Relaxed structures: I41md NbP(001) on Fm-3m ErAs(100)

8 cells of NbP(001) on 5 of ErAs(100), with [110] along [01-3]; the film is strained by −3.8% and −3.8% in the plane and +3.5% along its normal. The learned potential PET-MAD placed the film on the substrate, for up to three pairs of terminations. DFT then relaxed up to 6 Å on each side of the interface, with the rest of the substrate held and the rest of the film rigid, and the same atoms of each slab alone.

The interface (25 As, 25 Er, 40 Nb and 40 P atoms), relaxed in r2SCAN+rVV10:
130
Lattice="4.0578 8.1156 0 -8.1156 4.0578 0 0 0 40.32" pbc="T T F"
As -2.031 2.033 6.697
As -6.089 6.09 6.697
As -2.031 6.09 6.697
As 2.027 6.091 6.697
As -2.031 10.148 6.697
Er -0.004 0.005 6.844
Er -4.061 4.063 6.844
Er -0.004 4.063 6.844
Er -4.061 8.12 6.844
Er -0.004 8.12 6.844
Er -2.031 2.031 9.647
Er -6.089 6.089 9.647
Er -2.031 6.089 9.647
Er 2.027 6.089 9.647
Er -2.031 10.146 9.647
As -0.004 0.002 9.679
As -4.062 4.06 9.679
As -0.004 4.06 9.679
As -4.061 8.118 9.679
As -0.004 8.118 9.679
Er 0 0 12.57
As -2.029 2.029 12.57
Er -4.058 4.058 12.57
Er 0 4.058 12.57
As -6.087 6.087 12.57
As -2.029 6.087 12.57
As 2.029 6.087 12.57
Er -4.058 8.116 12.57
Er 0 8.116 12.57
As -2.029 10.145 12.57
Er -2.024 2.032 15.448
As -8.095 4.061 15.393
As -0.017 4.053 15.393
Er -6.089 6.082 15.448
Er -2.03 6.091 15.439
Er 2.031 6.086 15.37
As -4.052 8.101 15.4
As -0.003 8.129 15.4
Er -2.024 10.139 15.439
As -4.056 4.057 15.512
Er 0.098 4.092 18.142
Er 3.966 8.078 18.143
As 2.032 6.085 18.186
Er 0.047 8.033 18.155
Er -4.098 8.195 18.155
Er -4.055 4.057 18.337
As -1.959 2.046 18.52
As -6.151 6.067 18.518
As -2.03 6.155 18.517
As -2.02 10.073 18.516
Nb 0.006 2.026 20.717
Nb -2.023 8.112 20.725
Nb 2.035 6.084 20.77
Nb -1.066 5.111 20.853
Nb -5.125 7.018 20.881
Nb 1.08 9.206 20.882
Nb -2.98 11.114 20.853
Nb -4.051 4.054 21.235
P 0.974 4.069 21.767
P 0.021 7.137 21.76
P 3.097 8.098 21.767
P -4.068 9.087 21.76
P -1.918 3.072 21.872
P -6.184 5.036 21.871
P -3.033 6.162 21.864
P -1.012 10.062 21.864
Nb 0.492 5.575 23.733
Nb -4.534 10.65 23.733
Nb -1.502 1.506 23.762
Nb -5.566 3.544 23.791
Nb -2.535 4.565 23.791
Nb -6.598 6.603 23.761
Nb -3.543 7.621 23.778
Nb -0.5 8.604 23.778
P -3.531 2.517 24.814
P -0.496 3.551 24.805
P -7.604 4.558 24.805
P -4.57 5.593 24.814
P -1.51 6.588 24.811
P 1.545 7.581 24.789
P -5.588 8.643 24.789
P -2.533 9.637 24.811
Nb -2.021 3.04 26.746
Nb 1.022 4.054 26.746
Nb -6.079 5.069 26.746
Nb -3.036 6.083 26.746
Nb 0.008 7.098 26.746
Nb 3.051 8.112 26.746
Nb -4.05 9.127 26.746
Nb -1.007 10.141 26.746
P 0.008 2.027 27.76
P -4.049 4.056 27.76
P -1.006 5.07 27.76
P 2.037 6.085 27.76
P -5.064 7.099 27.76
P -2.02 8.113 27.76
P 1.023 9.128 27.76
P -3.035 11.157 27.76
Nb -3.541 2.532 29.676
Nb -0.498 3.547 29.676
Nb -7.599 4.561 29.676
Nb -4.556 5.575 29.676
Nb -1.512 6.59 29.676
Nb 1.531 7.604 29.676
Nb -5.57 8.619 29.676
Nb -2.527 9.633 29.676
P -1.512 1.516 30.708
P -5.57 3.545 30.708
P -2.527 4.56 30.708
P 0.517 5.574 30.708
P -6.585 6.588 30.708
P -3.541 7.603 30.708
P -0.498 8.617 30.708
P -4.556 10.646 30.708
Nb 0.014 2.025 32.659
Nb -4.044 4.054 32.659
Nb -1.001 5.068 32.659
Nb 2.042 6.082 32.659
Nb -5.059 7.097 32.659
Nb -2.015 8.111 32.659
Nb 1.028 9.126 32.659
Nb -3.03 11.155 32.659
P -2.018 3.039 33.641
P 1.025 4.054 33.641
P -6.076 5.068 33.641
P -3.033 6.083 33.641
P 0.011 7.097 33.641
P 3.054 8.112 33.641
P -4.047 9.126 33.641
P -1.004 10.141 33.641

The strained slab of I41md NbP(001) alone (40 Nb and 40 P atoms), relaxed in r2SCAN+rVV10:
80
Lattice="4.0578 8.1156 0 -8.1156 4.0578 0 0 0 25.92" pbc="T T F"
Nb 0.013 2.027 6.551
Nb -4.045 4.056 6.551
Nb -1.001 5.07 6.551
Nb 2.042 6.085 6.551
Nb -5.059 7.099 6.551
Nb -2.016 8.114 6.551
Nb 1.028 9.128 6.551
Nb -3.03 11.157 6.551
P -2.016 3.041 7.487
P 1.028 4.056 7.487
P -6.074 5.07 7.487
P -3.03 6.085 7.487
P 0.013 7.099 7.487
P 3.057 8.114 7.487
P -4.045 9.128 7.487
P -1.001 10.143 7.487
Nb -1.508 1.52 9.403
Nb -5.566 3.549 9.403
Nb -2.523 4.563 9.403
Nb 0.52 5.578 9.403
Nb -6.581 6.592 9.403
Nb -3.537 7.606 9.403
Nb -0.494 8.621 9.403
Nb -4.552 10.65 9.403
P -3.537 2.534 10.444
P -0.494 3.549 10.444
P -7.595 4.563 10.444
P -4.552 5.578 10.444
P -1.508 6.592 10.444
P 1.535 7.606 10.444
P -5.566 8.621 10.444
P -2.523 9.635 10.444
Nb -2.016 3.041 12.381
Nb 1.028 4.056 12.381
Nb -6.073 5.07 12.381
Nb -3.03 6.085 12.381
Nb 0.013 7.099 12.381
Nb 3.057 8.114 12.381
Nb -4.045 9.128 12.381
Nb -1.001 10.142 12.381
P 0.014 2.028 13.395
P -4.044 4.057 13.395
P -1.001 5.071 13.395
P 2.043 6.086 13.395
P -5.058 7.1 13.395
P -2.015 8.115 13.395
P 1.028 9.129 13.395
P -3.029 11.158 13.395
Nb -3.536 2.534 15.311
Nb -0.492 3.548 15.311
Nb -7.593 4.562 15.311
Nb -4.55 5.577 15.311
Nb -1.507 6.591 15.311
Nb 1.537 7.606 15.311
Nb -5.565 8.62 15.311
Nb -2.521 9.635 15.311
P -1.507 1.518 16.343
P -5.565 3.546 16.343
P -2.521 4.561 16.343
P 0.522 5.575 16.343
P -6.579 6.59 16.343
P -3.536 7.604 16.343
P -0.492 8.619 16.343
P -4.55 10.648 16.343
Nb 0.019 2.026 18.294
Nb -4.039 4.055 18.294
Nb -0.995 5.069 18.294
Nb 2.048 6.084 18.294
Nb -5.053 7.098 18.294
Nb -2.01 8.113 18.294
Nb 1.033 9.127 18.294
Nb -3.024 11.156 18.294
P -2.013 3.041 19.276
P 1.031 4.055 19.276
P -6.07 5.07 19.276
P -3.027 6.084 19.276
P 0.016 7.099 19.276
P 3.06 8.113 19.276
P -4.042 9.127 19.276
P -0.998 10.142 19.276
